Relaxed structures: amorphous Si71Zr24Y5 oxynitride with 63% N

A learned potential made each cell by melting and quenching, and DFT then relaxed it at 0 K.

A cell of the glass, with its volume free (N38O22Si28Y2Zr10), relaxed in r2SCAN+rVV10:
100
Lattice="10.6149 0 0 0 10.6149 0 0 0 10.6149" pbc="T T T"
N 2.534 9.711 0.219
O 5.676 9.826 0.406
Si 8.411 1.058 0.613
O 9.566 2.273 0.556
N 9.019 10.001 0.552
N 6.696 3.982 0.667
Si 0.585 2.146 0.864
N 2.882 5.542 0.866
Si 3.192 3.837 0.995
N 10.549 7.689 1.1
Zr 0.842 5.571 1.403
Si 6.269 7.241 1.402
N 4.627 7.656 1.526
N 3.899 1.19 1.624
N 1.498 3.463 1.572
Si 9.102 8.651 1.652
Zr 1.077 9.69 1.7
Zr 4.167 9.722 1.815
O 0.66 0.98 1.97
O 7.642 1.134 2.023
O 9.462 4.903 2.006
Si 6.192 4.369 2.231
N 7.635 7.971 2.197
N 4.482 3.884 2.347
N 6.2 6.025 2.701
Zr 3.88 6.174 2.698
Si 4.29 2.188 2.938
O 2.453 9.375 2.926
O 9.922 9.273 2.975
N 7.386 3.668 3.233
O 1.721 5.789 3.222
Si 7.321 1.992 3.333
Si 8.796 4.58 3.52
N 5.72 1.656 3.819
Si 7.388 7.195 3.788
O 4.981 9.759 4.047
N 3.088 2.446 4.086
Zr 1.447 3.722 4.149
O 8.523 1.676 4.335
N 8.427 6.004 4.398
N 3.471 7.38 4.372
Si 9.924 8.909 4.618
N 10.03 4.237 4.73
O 8.343 8.405 4.654
N 0.227 7.37 4.762
O 6.159 7.642 4.899
Si 5.554 0.462 5.019
Si 1.946 6.868 5.012
Si 4.661 8.403 4.96
Si 9.954 5.939 5.298
N 2.105 5.155 5.473
N 9.979 10.318 5.53
Si 8.625 0.693 5.615
Si 3.196 2.156 5.741
N 7.009 10.614 5.804
O 1.587 2.222 6.038
N 4.222 0.842 6.053
O 6.876 4.527 6.401
N 1.95 7.634 6.609
Zr 7.502 8.665 6.562
N 4.52 8.909 6.612
O 3.789 3.393 6.685
O 8.88 1.795 6.831
Si 3.076 4.846 6.824
N 4.292 6.072 6.955
O 9.454 8.261 7.041
Zr 8.667 3.76 7.066
N 10.351 5.9 7.071
Si 5.949 5.539 7.282
Si 0.346 7.63 7.319
Si 3.555 7.627 7.305
Si 4.036 10.465 7.44
Y 0.454 1.182 7.682
N 6.813 6.96 7.663
O 10.581 3.441 8.017
O 2.169 4.982 8.229
N 2.463 10.446 8.18
Si 0.513 4.923 8.332
O 5.494 4.68 8.602
O 9.785 10.459 8.684
N 4.933 0.569 8.765
N 7.989 3.971 8.943
N 3.556 7.936 8.949
N 7.204 9.313 8.861
N 0.819 8.123 8.952
Si 7.214 7.563 9.185
Si 2.312 9.048 9.254
Si 8.856 9.496 9.499
Zr 6.07 2.984 9.623
N 8.865 7.716 9.665
Si 6.223 10.529 9.665
Y 4.256 6.07 9.814
N 0.028 5.544 9.907
N 7.262 1.228 9.998
O 1.278 1.754 10.039
Si 10.445 7.277 10.025
Zr 3.282 1.149 10.136
N 3.938 3.151 10.254
N 6.563 6.65 10.449
Zr 8.301 5.011 10.538

A cell of the glass, with its volume free (N38O22Si29Y2Zr9), relaxed in r2SCAN+rVV10:
100
Lattice="10.6639 0 0 0 10.6639 0 0 0 10.6639" pbc="T T T"
Si 8.575 3.142 0.043
Si 4.156 5.398 0.279
Zr 3.618 8.735 0.269
N 1.935 2.743 0.514
O 4.5 6.94 0.493
O 10.375 10.18 0.528
N 1.739 7.997 0.631
Si 0.086 8.587 0.568
Si 2.554 1.261 1.151
N 6.481 9.955 1.225
N 7.984 2.534 1.544
N 0.951 5.272 1.551
Si 2.078 3.988 1.712
O 3.57 4.767 1.686
Zr 9.837 1.15 1.807
O 3.998 1.564 1.845
Si 1.248 6.951 1.878
N 10.361 7.706 1.978
O 7.484 7.537 2.128
O 3.693 9.592 2.221
N 1.366 0.734 2.336
O 8.8 5.469 2.426
Si 7.44 9.185 2.427
N 10.428 3.067 2.64
Si 6.877 3.167 2.557
Si 10.27 4.724 2.55
Zr 5.219 0.268 2.736
N 6.294 4.721 2.683
Si 7.329 6.021 2.885
N 8.835 10.078 2.873
O 2.156 7.429 3.173
O 2.363 3.477 3.291
N 6.043 2.128 3.578
Zr 2.266 10.098 3.646
Zr 9.593 7.373 3.825
Y 4.358 4.483 3.897
N 6.473 9.284 3.875
N 10.652 5.573 3.952
N 4.649 6.921 4.15
Zr 0.788 2.536 4.349
N 0.378 9.405 4.41
Si 9.571 10.25 4.428
N 7.397 6.611 4.54
Si 3.07 7.283 4.525
O 4.188 0.095 4.586
Si 5.997 7.732 4.688
N 9.689 1.248 4.783
O 2.059 1.078 5.193
Si 6.22 2.15 5.284
N 2.529 5.84 5.32
Si 0.785 5.554 5.416
N 2.67 8.63 5.526
Si 7.039 9.743 5.533
N 8.704 9.185 5.572
N 7.507 3.24 5.746
N 4.547 2.35 5.844
N 0.046 7.152 5.755
Si 1.008 8.647 5.825
N 7.124 0.756 5.886
Si 3.553 0.928 5.903
Si 8.549 1.848 5.935
N 0.533 3.91 5.962
N 5.141 4.887 6.18
N 5.965 8.602 6.218
Zr 7.373 5.318 6.566
Si 3.675 5.698 6.64
Si 9.461 8.056 6.728
Si 4.465 3.531 7.09
O 9.528 2.052 7.301
N 0.195 9.031 7.342
N 3.523 0.264 7.449
Si 10.367 3.513 7.394
N 3.037 4.36 7.517
O 9.184 4.622 7.504
O 3.885 6.967 7.571
N 8.479 7.035 7.565
Zr 4.35 8.897 7.566
O 5.21 2.942 8.385
O 6.719 5.138 8.44
N 1.023 6.372 8.368
Si 1.934 4.962 8.688
Si 0.999 8.071 8.672
Si 2.494 0.114 8.844
N 0.628 3.81 8.845
N 1.168 1.106 8.912
N 2.412 9.025 8.93
Y 9.837 10.643 9.038
Zr 9.587 6.045 9.071
Si 6.198 3.872 9.276
N 5.172 9.253 9.448
O 7.745 10.376 9.413
O 7.371 2.846 9.651
N 10.221 8.119 9.682
Si 0.789 2.435 9.882
O 2.868 5.196 9.99
Si 6.491 9.866 10.197
O 3.023 0.27 10.523
N 9.872 2.048 10.474
O 8.962 4.717 10.503
O 5.393 4.439 10.557

A cell of the glass, with its volume free (N38O22Si28Y2Zr10), relaxed in r2SCAN+rVV10:
100
Lattice="10.9221 0 0 0 10.9221 0 0 0 10.9221" pbc="T T T"
N 2.779 7.743 0.034
O 0.151 8.249 0
Zr 8.177 2.567 0.056
O 9.6 3.915 0.123
N 8.831 9.711 0.082
N 6.733 4.138 0.19
Zr 2.974 5.328 0.246
N 5.213 9.872 0.16
N 4.006 3.393 0.318
Si 9.454 8.094 0.271
Si 1.48 8.411 0.94
Zr 4.742 7.998 0.987
Si 3.065 2.198 1.141
Si 5.523 3.456 1.139
O 6.661 7.078 1.122
N 6.186 1.824 1.213
N 1.772 10.154 1.16
Si 5.415 0.186 1.285
O 1.264 5.058 1.292
Si 9.552 10.853 1.299
Zr 9.878 5.169 1.578
N 8.689 1.339 1.702
N 3.893 0.845 1.854
O 3.941 6.115 1.902
N 9.248 7.384 1.887
Si 2.964 10.4 2.3
Si 7.69 6.872 2.402
Si 7.232 1.326 2.52
N 2.351 2.812 2.521
N 1.274 7.818 2.482
N 6.459 10.68 2.642
Si 1.408 4.18 2.733
N 7.954 5.174 2.688
N 3.904 9.024 2.672
N 10.004 10.109 2.731
N 5.276 4.082 2.857
N 10.692 3.916 2.984
Si 4.111 5.365 3.323
Zr 10.612 8.007 3.505
Si 6.886 4.15 3.626
N 7.018 7.813 3.758
N 7.227 2.397 3.907
N 2.469 5.072 3.912
Si 6.657 9.591 3.969
O 2.839 10.756 4.042
Si 9.587 10.676 4.234
Si 3.793 9.324 4.321
Zr 3.133 1.983 4.364
O 4.737 6.452 4.371
N 10.833 6.264 4.606
N 9.583 1.298 4.934
Zr 10.34 3.218 4.859
Si 6.279 6.648 4.894
O 5.28 9.632 4.912
N 7.86 10.486 4.856
Si 1.482 6.053 4.96
N 1.312 2.511 5.118
N 6.778 5.023 5.095
Si 7.874 1.361 5.219
O 10.289 9.505 5.186
O 2.982 8.423 5.351
O 9.269 3.892 6.348
O 6.395 7.367 6.345
N 3.571 2.231 6.389
N 1.944 6.415 6.587
N 7.276 1.866 6.704
Si 1.898 2.388 6.7
Zr 9.04 9.567 6.834
Zr 7.346 4.05 6.855
Si 2.485 8.075 6.874
O 1.338 9.239 7.127
O 1.279 1.077 7.454
N 8.998 7.71 7.501
O 1.578 3.754 7.596
Si 7.362 7.186 7.631
O 7.27 10.25 7.718
Si 1.438 5.376 7.912
Si 0.92 10.52 8.037
Si 7.102 0.941 8.11
N 3.609 8.217 8.11
O 5.792 4.041 8.183
N 7.882 5.616 8.211
O 10.81 5.688 8.318
N 10.164 10.409 8.308
Y 4.277 2.785 8.556
Si 9.408 6.409 8.636
O 5.543 0.985 8.671
O 6.581 7.843 8.869
Y 5.318 9.616 8.863
N 2.495 5.7 9.174
N 8.209 1.189 9.397
Si 3.396 7.181 9.407
O 1.735 10.458 9.44
Si 9.393 10.879 9.759
Zr 6.767 5.944 10.148
N 4.769 6.517 10.232
N 8.985 6.755 10.252
Si 1.279 0.275 10.823
O 2.129 1.675 10.834
N 10.551 0.593 10.909

A cell of the glass, with its volume free (N38O22Si29Y2Zr9), relaxed in r2SCAN+rVV10:
100
Lattice="10.7385 0 0 0 10.7385 0 0 0 10.7385" pbc="T T T"
O 2.136 7.336 0.219
Si 9.963 1.338 0.34
N 4.036 1.015 0.367
N 6.472 3.352 0.373
O 0.319 5.221 0.492
Zr 2.825 9.171 0.459
N 8.254 5.369 0.553
N 7.282 8.159 0.629
N 9.325 3.091 0.664
N 9.794 10.3 0.829
Si 8.61 7.071 0.864
Si 5.405 0.17 1.072
O 5.26 6.472 1.063
N 4.807 9.266 1.097
Zr 4.575 2.868 1.196
Si 7.827 3.747 1.282
Si 1.551 1.38 1.543
Si 5.802 7.957 1.552
N 1.725 10.379 2.009
N 2.402 2.714 2.082
N 10.633 1.431 2.219
Si 10.55 10.463 2.349
N 5.415 1.221 2.444
O 8.966 7.087 2.446
O 2.779 8.07 2.509
O 4.418 4.131 2.794
O 7.657 3.598 2.855
Y 0.245 3.571 3.006
O 5.624 7.804 3.23
Y 3.854 6.24 3.254
Si 2.54 9.467 3.284
Si 3.125 3.338 3.517
N 10.066 9.479 3.63
Si 9.127 8.052 3.721
Si 4.813 0.914 4.024
N 2.11 4.62 4.034
N 3.906 10.151 4.044
Si 7.538 4.323 4.349
N 6.741 5.742 4.331
O 7.727 8.411 4.43
N 3.687 2.163 4.565
Si 6.526 7.332 4.643
N 9.319 4.36 4.677
N 1.716 9.276 4.775
N 0.611 2.418 4.942
N 10.132 7.314 4.897
O 8.8 1.526 5.234
Si 0.096 8.972 5.193
N 5.962 0.611 5.274
O 6.906 3.207 5.382
N 3.277 6.447 5.448
Si 9.846 2.837 5.53
Si 9.83 5.787 5.605
Si 3.153 9.836 5.558
Si 2.16 5.191 5.677
Si 7.201 1.633 5.779
Zr 2.274 2.196 6.162
N 5.838 7.679 6.22
N 0.514 5.332 6.4
N 3.227 0.407 6.64
Si 4.147 7.264 6.596
O 8.634 5.782 6.734
N 10.54 9.658 6.706
N 2.728 4.146 6.945
N 3.532 8.813 6.87
O 9.675 2.942 7.126
Zr 5.376 10.456 7.156
N 7.39 1.068 7.4
Zr 9.548 0.743 7.502
N 0.912 1.117 7.84
Zr 1.613 9.881 7.779
Si 6.122 7.491 7.989
Si 0.414 4.918 8.06
Si 8.074 5.248 8.134
N 4.566 6.551 8.19
O 5.164 1.15 8.607
O 7.227 3.952 8.626
Zr 3.194 5.096 8.68
N 6.146 9.041 8.67
N 7.194 6.483 8.816
N 1.302 6.123 8.875
O 2.925 2.247 9.011
O 0.807 3.617 8.989
O 9.594 5.006 8.954
Si 1.287 2.075 9.149
Zr 7.22 1.829 9.345
O 8.69 9.359 9.336
O 3.14 10.2 9.33
Si 3.814 0.954 9.468
N 9.198 1.299 9.491
O 0.753 9.37 9.617
Si 7.159 9.394 10.021
Zr 6.068 5.304 10.228
O 4.224 4.363 10.266
Si 10.012 9.196 10.287
Si 0.783 6.647 10.412
Si 9.684 4.563 10.631
N 6.752 0.176 10.73
N 0.942 1.525 10.688
N 10.044 7.526 10.735

A cell of the glass, with its volume free (N38O24Si29Y2Zr10), relaxed in r2SCAN+rVV10:
103
Lattice="10.8273 0 0 0 10.8273 0 0 0 10.8273" pbc="T T T"
N 3.279 9.35 0.045
N 10.657 3.362 0.09
N 3.555 1.34 0.428
Y 7.083 9.963 0.415
N 1.021 0.303 0.532
Si 6.996 3.935 0.538
Si 3.95 7.772 0.504
N 5.978 2.592 0.596
O 8.052 7.698 0.571
N 5.588 8.122 0.562
N 6.423 5.526 0.651
Si 1.986 1.574 0.956
Si 3.935 10.631 1.142
Y 9.932 1.25 1.269
Zr 10.22 7.143 1.3
Si 2.616 5.886 1.371
Si 6.669 7.032 1.363
N 0.971 5.556 1.539
Si 0.45 3.893 1.578
O 7.91 0.665 1.809
O 9.113 5.635 1.839
N 3.063 7.448 1.933
N 5.392 10.677 2.043
N 1.493 2.614 2.124
O 7.654 3.573 2.071
O 3.509 4.783 2.19
O 2.9 10.242 2.366
Zr 6.5 1.786 2.532
N 10.128 3.419 2.854
Si 8.825 4.456 2.894
N 6.886 7.066 3.048
N 9.642 8.519 2.961
Si 2.88 8.72 3.007
O 4.319 2.557 3.348
N 10.625 0.412 3.443
Si 4.113 4.245 3.558
Si 5.316 9.977 3.619
Si 10.744 9.6 3.743
N 1.442 8.734 3.821
O 4.282 8.716 3.911
N 5.627 4.596 4.087
O 6.822 9.663 4.09
Zr 0.294 2.193 4.195
Si 6.742 5.787 4.18
Zr 8.164 8.166 4.278
O 7.132 2.013 4.409
N 8.337 5.124 4.367
N 4.574 0.269 4.744
Si 3.897 1.804 4.719
O 2.322 2.011 4.958
O 3.318 4.499 4.987
N 0.482 4.253 5.473
Si 1.402 8.742 5.505
O 10.654 9.285 5.482
N 6.254 6.516 5.694
Si 7.598 2.285 5.931
N 9.322 2.358 5.998
O 1.974 7.297 5.993
O 4.552 2.61 6.094
Zr 9.523 4.716 6.16
O 9.29 7.012 6.163
Si 4.066 10.305 6.156
Zr 5.236 4.685 6.315
N 2.393 9.903 6.271
O 8.016 9.305 6.391
Zr 2.006 3.662 6.495
O 7.044 3.737 6.525
N 6.648 1.157 6.93
N 5.383 9.534 7.032
N 1.065 1.767 7.222
Si 8.917 8.144 7.246
Si 6.909 10.34 7.191
N 3.776 0.633 7.439
Zr 5.866 7.462 7.355
Si 1.99 0.372 7.486
Si 5.073 1.795 7.516
Si 10.226 2.167 7.499
Si 2.412 6.833 7.484
N 3.092 5.232 7.671
N 10.101 3.781 8.126
O 7.726 7.459 8.175
O 9.635 0.845 8.289
O 1.034 6.94 8.295
N 3.748 7.633 8.276
N 9.931 8.818 8.417
N 5.657 5.739 8.505
O 7.569 10.116 8.702
N 4.85 2.709 8.85
Zr 3.955 9.748 8.896
N 1.919 10.252 8.891
Si 4.041 5.954 9.029
Si 9.227 10.298 9.019
Si 10.777 7.53 9.333
Si 9.82 4.285 9.767
Zr 7.579 6.077 9.799
N 9.839 6.156 9.847
O 5.365 0.188 10
N 8.103 4.117 10.072
Si 4.956 1.875 10.297
Si 1.504 9.769 10.489
N 3.438 6.232 10.628
O 9.191 10.475 10.6
N 0.565 8.344 10.697

A cell of the glass, with its volume free (N38O22Si28Y2Zr10), relaxed in r2SCAN+rVV10:
100
Lattice="10.748 0 0 0 10.748 0 0 0 10.748" pbc="T T T"
Si 8.806 1.633 0.245
N 4.7 5.317 0.168
Si 4.138 10.387 0.352
N 9.295 10.705 0.389
O 10.228 2.374 0.537
N 5.012 8.894 0.714
Zr 0.774 4.031 0.775
O 2.636 10.528 0.866
Si 5.894 2.063 0.984
Zr 3.697 7.122 0.956
O 7.695 8.634 1.051
Zr 0.6 7.405 1.155
O 5.198 0.569 1.324
N 7.55 2.043 1.326
Zr 0.838 0.45 1.381
O 6.842 5.94 1.531
O 2.007 5.556 1.576
Si 8.845 9.656 1.733
O 5.171 3.06 2.005
N 10.435 9.164 2.151
N 1.413 2.333 2.298
N 2.631 7.795 2.61
N 10.353 4.309 2.675
Zr 5.921 9.605 2.741
N 7.809 10.344 2.929
Si 2.113 6.23 3.122
Si 7.022 6.276 3.106
Si 0.084 2.861 3.29
O 8.62 6.505 3.287
N 1.584 0.014 3.415
Zr 7.786 1.602 3.387
O 9.721 1.689 3.391
N 0.504 6.735 3.459
O 6.319 7.763 3.507
Si 2.083 1.589 3.723
Si 9.962 5.621 3.676
Zr 4.743 3.658 3.809
N 3.133 5.198 3.959
N 6.291 5.164 4.123
Zr 0.932 8.987 4.052
N 3.615 1.871 4.314
N 5.183 10.195 4.552
N 6.52 2.446 4.736
O 0.958 2.56 4.713
N 9.718 5.029 5.249
Si 4.215 0.66 5.333
Si 3.398 5.668 5.572
Si 5.876 5.483 5.743
Zr 5.929 8.465 5.693
O 10.489 9.982 5.653
N 4.714 6.756 5.845
N 2.102 8.111 5.799
N 4.485 4.287 5.99
O 2.863 10.675 6.05
O 7.853 8.894 6.196
O 1.834 5.578 6.264
N 10.066 7.513 6.345
Si 6.536 2.163 6.389
Si 9.075 6.088 6.379
Y 0.241 3.691 6.551
Si 1.05 7.069 6.632
Si 9.417 9.136 6.574
N 7.294 5.974 6.678
N 4.859 1.618 6.764
Si 2.998 9.165 6.832
N 7.308 0.793 7.021
Si 3.896 3.062 7.1
O 9.92 1.915 7.225
N 4.7 9.213 7.151
Y 1.015 0.516 7.407
N 2.21 2.563 7.366
N 6.915 3.413 7.58
Si 8.707 1.043 7.9
N 9.368 5.303 7.948
Si 7.661 4.935 8.031
N 9.474 10.176 8.104
N 2.015 9.363 8.183
Zr 5.633 10.671 8.194
N 0.94 6.821 8.327
N 3.885 4.015 8.524
O 0.754 4.17 8.829
Si 2.268 3.452 8.864
Si 10.671 5.649 9.073
Si 1.441 8.194 9.2
Si 6.923 3.018 9.282
N 8.195 1.84 9.407
O 6.828 9.721 9.505
O 4.256 0.145 9.594
O 0.595 0.486 9.683
N 7.255 4.683 9.693
Si 10.134 10.153 9.7
O 6.512 7.144 9.984
O 10.73 8.659 10.017
N 5.515 2.614 10.172
Si 4.204 3.86 10.205
N 2.571 3.314 10.543
N 2.243 7.726 10.583
Si 6.54 8.619 10.622
Si 6.35 5.69 10.743
N 10.55 5.797 10.737
